Crystal record: PdNb2Te5Se (Cm)

This crystal was modelled from PdNb2Se6 (C2/m; itself a constructed crystal) by replacing 83.3% of the Se by Te in an ordered pattern.

Method
r2SCAN+rVV10: meta-GGA DFT (our DFT code), gave the structure
HSE06: hybrid DFT (our DFT code), at the r2SCAN+rVV10 geometry
rVV10: plane-wave DFT (our DFT code), relaxed for itself

Computing times, on virtual CPUs of a shared AMD EPYC server
Method | k-points | One run
r2SCAN+rVV10 (our DFT code) | 9×9×9 | 4.9 min on 2 CPUs
r2SCAN+rVV10 (VASP) | 9×9×9 | not given
rVV10 (our DFT code) | 9×9×9 | 3 min on 2 CPUs
r2SCAN (our DFT code) | 9×9×9 | 2.5 min on 2 CPUs
HISS (our DFT code) | 9×9×9 | 2.7 min on 16 CPUs
HSE06 (our DFT code) | 9×9×9 | 2.4 min on 16 CPUs
One run is the wall time to compute the 9-atom cell from scratch, at fixed geometry with those k-points, plus any analysis of its bands, orbitals and charges, which differs between methods.

HSE06 tends to make a metal's bands too wide and its moments too large, so a GGA is often nearer to measurement. The density of states is a broadened average over interpolated bands, and can be 20% or more from the value at the Fermi level itself.

Structure
{"space_group": "Cm (No. 8)", "abc_angstrom": [13.735, 3.539, 11.182], "angles": [90, 118.1, 90], "sites": [["Te", "2a", 0.9966, 0, 0.7676], ["Te", "2a", 0.9993, 0, 0.2407], ["Te", "2a", 0.7785, 0, 0.8727], ["Te", "2a", 0.2115, 0, 0.1218], ["Se", "2a", 0.6785, 0, 0.5382], ["Te", "2a", 0.3473, 0, 0.4602], ["Nb", "2a", 0.6737, 0, 0.2901], ["Nb", "2a", 0.3196, 0, 0.7068], ["Pd", "2a", 0.9951, 0, 0.0019]]}

Stability
Its r2SCAN+rVV10 energy of mixing from PdNb2Se6 and PdNb2Te6 in the C2/m structure is +7 meV/atom.

Properties
Property | Method and value
Formation energy (eV/atom) | r2SCAN+rVV10 gives −0.524, rVV10 gives −0.388
Volume per atom (Å³) | r2SCAN+rVV10 gives 26.63, rVV10 gives 27.52
Density of states within 0.4 eV of E_F (states/eV per atom) | r2SCAN+rVV10 gives 0.27, HSE06 gives 0.20, rVV10 gives 0.34

It has no band gap in r2SCAN+rVV10, and the states at the Fermi level are mainly Nb d and Te p. It has none in HISS or HSE06 either.